Relaxed surfaces of Na3Al2V3O12 (Ia-3d)

Miller indices refer to the conventional cell with roughly a = 12.1 Å. A slab's termination, or an adsorbate's site, needn't be the most stable one. Unless it was free, the lattice is the bulk crystal's, which may come from another functional.

A (110) slab (16 Al, 24 Na, 96 O and 24 V atoms), relaxed in r2SCAN with the first 100 atoms held:
160
Lattice="10.4757 0 0 -3.4919 9.8766 0 0 0 33.7378" pbc="T T F"
O 0.151 2.951 11.737
O 5.389 3.038 11.687
O 6.833 6.839 11.687
O 1.595 6.925 11.737
Na 9.603 0.617 11.871
V -0.873 4.321 11.871
V 2.619 5.556 11.871
Na 2.619 9.259 11.871
O 7.443 1.499 12.382
O 2.732 2.331 12.432
O -0.986 7.546 12.432
O 4.779 8.378 12.382
Na 2.619 0 12.94
V 4.365 2.469 12.94
Na 6.111 4.938 12.94
V -2.619 7.407 12.94
O 4.779 0.884 13.448
O -3.033 8.993 13.448
O -0.678 4.829 13.498
O 2.424 5.048 13.498
V 7.857 1.852 14.009
Na 0.873 3.086 14.009
Na 0.873 6.79 14.009
V 4.365 8.025 14.009
O 9.49 1.343 14.143
O 2.732 8.533 14.143
O 4.56 3.624 14.193
O 7.662 6.252 14.193
O 7.662 3.515 14.383
O 4.56 6.362 14.383
O 1.595 1.051 15.028
O 0.151 8.826 15.028
Al 0 0 15.078
Al 5.238 0 15.078
O 6.833 1.051 15.129
Al -1.746 4.938 15.078
Al 3.492 4.938 15.078
O 5.389 8.826 15.129
O 2.424 3.515 15.774
O -0.678 6.362 15.774
O 4.252 1.343 16.014
O -0.678 3.624 15.963
O 2.424 6.252 15.963
O -2.506 8.533 16.014
V 2.619 1.852 16.148
Na 6.111 3.086 16.148
Na 6.111 6.79 16.148
V -0.873 8.025 16.148
O 10.017 0.884 16.709
O 4.56 4.829 16.659
O 7.662 5.048 16.659
O 2.205 8.993 16.709
Na 7.857 0 17.217
V -0.873 2.469 17.217
Na 0.873 4.938 17.217
V 2.619 7.407 17.217
O 7.97 2.331 17.724
O 4.252 7.546 17.724
O 2.205 1.499 17.774
O -0.459 8.378 17.774
Na 4.365 0.617 18.286
V 4.365 4.321 18.286
V 7.857 5.556 18.286
Na -2.619 9.259 18.286
O 5.389 2.951 18.42
O 6.833 6.925 18.42
O 0.151 3.038 18.47
O 1.595 6.839 18.47
O 2.732 3.951 18.659
O -0.986 5.926 18.659
O 6.525 0.615 19.305
O 5.697 9.262 19.305
Al 1.746 2.469 19.355
Al 6.984 2.469 19.355
O 7.443 4.323 19.405
O 4.779 5.553 19.405
Al 0 7.407 19.355
Al 5.238 7.407 19.355
O 0.76 0.988 20.051
O 0.986 8.889 20.051
O 3.341 1.9 20.24
O -1.595 7.976 20.24
O 8.579 1.987 20.29
O 3.643 7.889 20.29
V 9.603 0.617 20.424
Na -0.873 4.321 20.424
Na 2.619 5.556 20.424
V 2.619 9.259 20.424
O 1.287 3.44 20.936
O 0.459 6.437 20.936
O 5.998 2.607 20.986
O 6.224 7.269 20.986
Na 2.619 0 21.493
V 4.365 2.469 21.493
Na 6.111 4.938 21.493
V -2.619 7.407 21.493
O 3.951 4.055 22.001
O 8.271 5.822 22.001
O 9.408 0.109 22.051
O 2.814 9.767 22.051
O 9.306 1.681 7.315
O 2.916 8.196 7.315
Na 2.094 1.643 7.66
Na -0.349 8.234 7.66
O 4.118 0.309 8.065
O -2.372 9.567 8.065
O -1.462 4.206 8.344
O 3.208 5.671 8.344
Na 7.857 0 8.358
V 9.476 2.62 8.64
V 2.746 7.256 8.64
Na 0.873 4.938 8.838
O 0.733 2.703 9.119
O 1.013 7.174 9.119
V 4.35 0.753 9.627
V -2.604 9.123 9.627
Na 4.193 4.155 9.707
Na 8.029 5.722 9.707
O 5.975 1.354 9.85
O 3.236 2.072 9.805
O -1.49 7.804 9.805
O 6.247 8.523 9.85
O 8.477 1.869 9.903
O 3.745 8.007 9.903
O 1.184 0.558 10.747
Al 1.648 2.422 10.709
Al 0.098 7.454 10.709
O 0.562 9.318 10.747
O 2.158 4.325 10.821
O -0.412 5.552 10.821
Al 7.062 2.394 10.898
Al 5.16 7.482 10.898
O 7.934 3.982 11.409
O 4.288 5.895 11.409
Na 7.811 1.853 22.633
Na 4.411 8.023 22.633
O 4.027 1.323 22.708
V 0.891 3.075 22.653
V 0.855 6.801 22.653
O -2.281 8.554 22.708
O -0.714 3.641 22.884
O 2.46 6.235 22.884
O 0.899 1.391 23.194
O 0.847 8.486 23.194
Al 5.164 0.167 23.403
Al -3.418 9.71 23.403
Al 3.611 4.851 23.615
Al 8.611 5.025 23.615
O 1.947 3.875 23.658
O -0.201 6.002 23.658
O 7.297 3.743 23.754
O 4.924 6.133 23.754
O 6.095 1.191 24.43
O 6.126 8.685 24.43
O 4.526 3.689 24.628
O 7.695 6.187 24.628
V 6.091 2.977 24.858
V 6.131 6.9 24.858
O 6.555 3.16 26.352
O 5.667 6.717 26.352

A (110) slab (16 Al, 24 Na, 96 O and 24 V atoms), relaxed in r2SCAN with the first 88 atoms held:
160
Lattice="10.4757 0 0 -3.4919 9.8766 0 0 0 31.9267" pbc="T T F"
O 6.525 0.615 11.637
O 5.697 9.262 11.637
Al 1.746 2.469 11.687
Al 6.984 2.469 11.687
O 7.443 4.323 11.737
O 4.779 5.553 11.737
Al 0 7.407 11.687
Al 5.238 7.407 11.687
O 0.76 0.988 12.382
O 0.986 8.889 12.382
O 3.341 1.9 12.572
O 8.579 1.987 12.622
O 3.643 7.889 12.622
O -1.595 7.976 12.572
V 9.603 0.617 12.756
Na -0.873 4.321 12.756
Na 2.619 5.556 12.756
V 2.619 9.259 12.756
O 5.998 2.607 13.317
O 1.287 3.44 13.267
O 0.459 6.437 13.267
O 6.224 7.269 13.317
Na 2.619 0 13.825
V 4.365 2.469 13.825
Na 6.111 4.938 13.825
V -2.619 7.407 13.825
O 3.951 4.055 14.333
O 8.271 5.822 14.333
O 9.408 0.109 14.383
O 2.814 9.767 14.383
Na 7.857 1.852 14.894
V 0.873 3.086 14.894
V 0.873 6.79 14.894
Na 4.365 8.025 14.894
O -0.76 3.595 15.028
O 2.506 6.281 15.028
O 4.17 1.314 15.078
O -2.424 8.562 15.078
O 1.068 1.424 15.268
O 0.678 8.453 15.268
O 7.135 3.887 15.913
O 5.087 5.989 15.913
Al 0 0 15.963
Al 5.238 0 15.963
O 1.897 3.887 16.014
Al -1.746 4.938 15.963
Al 3.492 4.938 15.963
O -0.151 5.989 16.014
O 6.306 1.424 16.659
O 5.916 8.453 16.659
O 9.408 1.314 16.848
O 2.814 8.562 16.848
O 4.478 3.595 16.899
O 7.744 6.281 16.899
Na 2.619 1.852 17.033
V 6.111 3.086 17.033
V 6.111 6.79 17.033
Na -0.873 8.025 17.033
O 4.17 0.109 17.544
O -2.424 9.767 17.544
O -1.287 4.055 17.594
O 3.033 5.822 17.594
Na 7.857 0 18.102
V -0.873 2.469 18.102
Na 0.873 4.938 18.102
V 2.619 7.407 18.102
O 0.76 2.607 18.609
O 0.986 7.269 18.609
O 6.525 3.44 18.659
O 5.697 6.437 18.659
V 4.365 0.617 19.171
Na 4.365 4.321 19.171
Na 7.857 5.556 19.171
V -2.619 9.259 19.171
O 3.341 1.987 19.305
O -1.595 7.889 19.305
O 8.579 1.9 19.355
O 3.643 7.976 19.355
O 5.998 0.988 19.544
O 6.224 8.889 19.544
Al 1.746 2.469 20.24
Al 6.984 2.469 20.24
O 2.205 4.323 20.19
O -0.459 5.553 20.19
Al 0 7.407 20.24
Al 5.238 7.407 20.24
O 1.287 0.615 20.29
O 0.459 9.262 20.29
O -0.16 7.394 7.661
O 2.834 8.254 7.737
O 3.628 0.538 7.902
O 6.557 1.22 7.908
O 2.173 2.854 7.94
Al 1.977 9.86 7.898
Na 7.202 3.219 8.036
O -1.983 9.369 8.153
O -0.854 3.654 8.286
V 1.941 1.227 8.55
O 2.176 5.798 8.465
Na 5.77 6.673 8.537
V -0.398 8.652 8.634
Al 2.759 4.243 8.796
O 0.08 1.226 8.879
O 4.552 4.626 8.939
Na -0.08 5.603 8.934
O 7.586 5.2 9.079
V 2.516 7.379 9.276
O 1.387 9.005 9.367
Na 7.836 0.107 9.502
V -0.745 2.627 9.543
O 4.101 7.542 9.992
O 8.14 2.289 10.128
O 2.299 1.34 10.191
O -0.789 8.227 10.228
V 4.56 4.278 10.621
Na -2.733 9.158 10.62
O 2.841 3.863 10.656
V 7.812 5.628 10.654
O 1.52 6.921 10.688
O 6.733 7.017 10.714
Na 4.399 0.776 10.775
O 5.449 2.871 10.76
O 0.342 3.209 10.765
O -1.008 5.889 11.02
O 4.23 5.889 20.906
Na 9.637 0.776 21.151
O 0.211 2.871 21.166
O 5.58 3.209 21.162
O 6.758 6.921 21.238
O 1.495 7.017 21.213
O 8.079 3.863 21.271
V -0.678 4.278 21.306
V 2.574 5.628 21.273
Na 2.505 9.158 21.307
O 7.537 1.34 21.736
O 4.449 8.227 21.699
O 2.902 2.289 21.799
O -1.137 7.542 21.935
Na 2.598 0.107 22.425
V 4.492 2.627 22.384
O 6.625 9.005 22.559
V 7.753 7.379 22.65
O 2.348 5.2 22.848
O 5.318 1.226 23.048
O -0.686 4.626 22.988
Na 5.158 5.603 22.992
Al 7.997 4.243 23.13
V 4.839 8.652 23.293
V 7.179 1.227 23.377
Na 0.532 6.673 23.39
O 7.413 5.798 23.462
O 4.384 3.654 23.641
O 3.255 9.369 23.774
Na 1.964 3.219 23.891
O 8.865 0.538 24.025
O 1.319 1.22 24.019
O 7.411 2.854 23.987
Al -3.261 9.86 24.028
O -2.404 8.254 24.189
O 5.078 7.394 24.266

A (100) slab (16 Al, 24 Na, 96 O and 24 V atoms), relaxed in r2SCAN with the first 76 atoms held:
160
Lattice="12.0963 0 0 0 12.0963 0 0 0 29.0275" pbc="T T F"
O 3.551 2.568 11.757
O 8.545 3.48 11.757
O 2.497 8.616 11.757
O 9.6 9.529 11.757
O 1.779 0.456 12.474
O 11.569 1.779 12.545
O 0.527 4.269 12.545
O 10.317 5.592 12.474
O 4.269 6.505 12.474
O 6.576 7.827 12.545
O 5.521 10.317 12.545
O 7.827 11.64 12.474
Al 0 0 13.002
Al 6.048 0 13.002
V 3.024 1.512 13.002
Na 9.072 1.512 13.002
Na 3.024 4.536 13.002
V 9.072 4.536 13.002
Al 0 6.048 13.002
Al 6.048 6.048 13.002
V 3.024 7.56 13.002
Na 9.072 7.56 13.002
Na 3.024 10.584 13.002
V 9.072 10.584 13.002
O 4.269 0.456 13.529
O 6.576 1.779 13.458
O 5.521 4.269 13.458
O 7.827 5.592 13.529
O 1.779 6.505 13.529
O 11.569 7.827 13.458
O 0.527 10.317 13.458
O 10.317 11.64 13.529
O 2.497 2.568 14.247
O 9.6 3.48 14.247
O 3.551 8.616 14.247
O 8.545 9.529 14.247
Na 0 3.024 14.514
V 6.048 3.024 14.514
V 0 9.072 14.514
Na 6.048 9.072 14.514
O 0.456 0.527 14.781
O 11.64 5.521 14.781
O 5.592 6.576 14.781
O 6.505 11.569 14.781
O 8.616 1.245 15.498
O 3.48 4.803 15.498
O 9.529 7.293 15.498
O 2.568 10.851 15.498
O 4.803 2.497 15.569
O 7.293 3.551 15.569
O 1.245 8.545 15.569
O 10.851 9.6 15.569
V 1.512 0 16.026
Na 4.536 0 16.026
V 7.56 0 16.026
Na 10.584 0 16.026
Al 3.024 3.024 16.026
Al 9.072 3.024 16.026
Na 1.512 6.048 16.026
V 4.536 6.048 16.026
Na 7.56 6.048 16.026
V 10.584 6.048 16.026
Al 3.024 9.072 16.026
Al 9.072 9.072 16.026
O 10.851 2.497 16.482
O 1.245 3.551 16.482
O 7.293 8.545 16.482
O 4.803 9.6 16.482
O 2.568 1.245 16.553
O 9.529 4.803 16.553
O 3.48 7.293 16.553
O 8.616 10.851 16.553
O 6.505 0.527 17.271
O 5.592 5.521 17.271
O 11.64 6.576 17.271
O 0.456 11.569 17.271
O 0.263 7.749 7.39
O 11.833 10.396 7.39
Na 0 3.024 8.34
V 0 9.072 8.292
Na 6.048 9.072 8.412
O 11.336 0.814 8.624
O 0.76 5.234 8.624
O 6.565 6.595 8.673
O 5.531 11.55 8.673
O 3.622 1.523 9.259
O 8.474 4.525 9.259
Na 10.851 6.351 9.317
Na 1.245 11.794 9.317
O 2.723 7.245 9.375
O 10.725 8.627 9.423
O 1.371 9.517 9.423
O 9.373 10.899 9.375
V 4.522 0.059 9.82
V 10.395 0.152 9.795
V 1.702 5.896 9.795
V 7.575 5.989 9.82
Na 4.642 6.229 10.016
Na 7.455 11.916 10.016
O 9.167 1.461 10.117
O 2.929 4.587 10.117
Al 2.915 8.981 10.072
Al 9.182 9.163 10.072
Al 2.876 2.824 10.172
Al 9.22 3.224 10.172
O 8.661 7.268 10.212
O 3.436 10.876 10.212
O 1.172 2.437 10.351
O 10.924 3.611 10.351
O 4.786 8.627 10.367
O 7.31 9.517 10.367
O 0.64 6.366 11.077
O 11.456 11.778 11.077
O 5.565 0.505 11.151
O 6.532 5.543 11.151
Na 0 9.072 11.382
V 0 3.024 11.499
Na 6.048 3.024 11.536
V 6.048 9.072 11.476
V 0 3.024 17.544
Na 0 9.072 17.626
V 6.048 9.072 17.589
O 8.653 2.416 17.799
Na 6.048 3.024 17.769
O 3.444 3.632 17.799
O 9.621 8.624 17.826
O 2.475 9.52 17.826
O 0.611 1.847 18.59
O 11.485 4.201 18.59
O 5.578 7.793 18.599
O 6.519 10.352 18.599
O 10.489 0.14 18.811
O 1.607 5.909 18.811
Al 0.142 0.193 18.877
Al 11.954 5.855 18.877
O 7.856 6.502 18.864
O 4.24 11.642 18.864
Al 6.084 0.074 19
Al 6.012 5.974 19
V 9.148 1.364 19.109
V 2.948 4.685 19.109
V 9.215 7.546 19.185
Na 3.239 7.672 19.195
Na 8.857 10.472 19.195
V 2.881 10.599 19.185
O 7.832 0.334 19.586
O 4.264 5.714 19.586
O 5.587 1.643 19.676
O 6.509 4.405 19.676
O 10.672 6.644 19.742
O 1.424 11.5 19.742
O 9.695 2.292 20.298
O 2.401 3.756 20.298
Na 3.36 1.705 20.444
Na 8.737 4.344 20.444
O 8.807 8.536 20.38
O 3.29 9.608 20.38
V 6.048 3.024 20.787
O 7.363 2.814 21.722
O 4.734 3.234 21.722
